Relaxed structures from a DFT study of Fe on Hf's site in HfO2 (P21/c)

They can include metastable forms, forms that only their symmetry keeps from distorting, and reference structures, such as a clean host or a free molecule. Many lattices were held, and may come from another functional. Learned potentials proposed many of the starting structures, and made any amorphous part.

A supercell with the defect (1 Fe, 47 Hf and 96 O atoms, net moment 6 μB), relaxed in HSE06:
144
Lattice="-4.2489 10.3633 -5.2169 4.2489 10.3633 5.2169 11.0918 -5.1816 -5.2374" pbc="T T T"
Hf 7.735 5.406 -8.922
O 6.172 6.519 -7.954
O 6.649 3.845 -7.726
O 6.647 9.032 -7.727
O 8.485 0.888 -7.058
O 3.361 6.051 -7.036
O 8.486 6.06 -7.044
O 8.48 11.247 -7.046
Hf 5.085 4.964 -6.757
Hf 5.086 10.151 -6.757
Hf 7.306 2.376 -6.318
Hf 2.198 7.561 -6.305
Hf 7.32 7.568 -6.314
O 9.017 -1.708 -6.032
O 3.909 3.455 -6.028
O 9.018 3.471 -6.031
O -1.209 8.628 -6.031
O 3.907 8.649 -6.027
O 9.029 8.662 -6.034
O 10.849 1.261 -5.353
O 10.862 6.446 -5.354
O 10.859 11.658 -5.362
O 10.849 -3.92 -5.349
O 5.74 1.256 -5.346
O 0.638 6.423 -5.336
O 5.743 6.443 -5.348
O 0.625 11.615 -5.339
O 5.733 11.626 -5.342
O 6.215 3.928 -5.116
O 1.096 9.102 -5.112
O 6.216 9.113 -5.114
O 8.05 1.717 -4.435
O 2.937 6.904 -4.423
O 8.054 6.901 -4.433
O -2.181 12.079 -4.422
O 2.929 12.084 -4.428
O 8.048 12.079 -4.43
Hf 9.768 -2.372 -4.152
Hf 9.765 2.808 -4.15
Hf 9.766 8 -4.16
Hf 9.775 13.159 -4.164
Hf 4.65 2.799 -4.147
Hf -0.47 7.984 -4.143
Hf 4.653 7.991 -4.144
Hf -0.479 13.169 -4.136
Hf 4.635 13.178 -4.14
Hf 6.875 0.215 -3.707
Hf 11.991 0.216 -3.709
Hf 1.76 5.403 -3.693
Hf 6.874 5.401 -3.709
Hf 11.996 5.4 -3.708
Hf 1.754 10.58 -3.697
Hf 6.872 10.583 -3.705
Hf 11.987 10.601 -3.737
Hf 6.889 15.763 -3.712
O 8.588 -0.873 -3.42
O 3.472 4.306 -3.424
O 8.584 4.306 -3.416
O -1.637 9.49 -3.411
O 3.471 9.493 -3.413
O 8.582 9.485 -3.415
O 3.463 14.682 -3.374
O 8.592 14.674 -3.423
O 5.306 1.328 -2.733
O 10.418 1.336 -2.737
O 0.195 6.52 -2.728
O 5.311 6.516 -2.744
O 10.422 6.515 -2.743
O 0.192 11.707 -2.724
O 5.309 11.7 -2.73
O 10.419 11.693 -2.742
O 5.293 16.868 -2.724
O 5.787 -1.344 -2.507
O 0.668 3.848 -2.503
O 5.781 3.842 -2.51
O 10.896 3.849 -2.509
O 0.675 9.038 -2.494
O 5.78 9.027 -2.497
O 10.899 9.028 -2.517
O 0.698 14.221 -2.498
O 5.798 14.202 -2.496
O 2.494 0.86 -1.802
O 7.617 0.876 -1.823
O 2.503 6.056 -1.82
O 7.612 6.057 -1.811
O 12.739 6.061 -1.836
O 7.619 11.221 -1.817
O 2.511 11.261 -1.818
O 2.507 16.526 -1.794
Hf 4.21 -0.223 -1.534
Hf -0.901 4.972 -1.528
Hf 4.213 4.96 -1.549
Hf 9.331 4.97 -1.538
Hf -0.894 10.148 -1.524
Hf 4.209 10.143 -1.524
Hf 9.341 10.138 -1.541
Hf 4.304 15.293 -1.521
Hf -0.866 15.383 -1.531
Hf 1.319 2.372 -1.087
Hf 6.437 2.367 -1.098
Hf 11.551 2.377 -1.096
Hf 1.331 7.562 -1.08
Hf 6.439 7.564 -1.095
Hf 11.559 7.556 -1.108
Hf 1.32 12.748 -1.088
Hf 6.455 12.709 -1.083
Fe 1.325 18.103 -0.928
O 3.039 3.459 -0.811
O 8.142 3.477 -0.797
O 13.254 3.477 -0.806
O 3.045 8.646 -0.796
O 8.158 8.636 -0.801
O 3.011 13.912 -0.788
O 4.89 6.435 -0.155
O 9.99 6.442 -0.127
O 4.866 11.618 -0.118
O 0.239 3.927 0.112
O 5.339 3.922 0.095
O 10.455 3.929 0.108
O 0.237 9.111 0.117
O 5.355 9.097 0.12
O 10.468 9.108 0.098
O 0.243 14.307 0.108
O 5.36 14.276 0.102
O 0.238 19.495 0.129
O 2.066 6.898 0.794
O 7.176 6.895 0.84
O 12.299 6.902 0.782
O 2.081 12.085 0.786
O 7.18 12.067 0.798
O 2.08 17.261 0.781
Hf 3.799 7.966 1.112
Hf 8.903 7.989 1.077
Hf 3.784 13.176 1.089
Hf 5.957 5.385 1.468
Hf 5.999 10.555 1.537
O 2.599 4.292 1.812
O 2.613 9.482 1.812
O 7.733 9.497 1.798
O 2.607 14.674 1.812
O 4.4 6.421 2.398
O 4.442 11.697 2.494
O 4.909 8.991 2.746
Hf 3.364 10.126 3.693
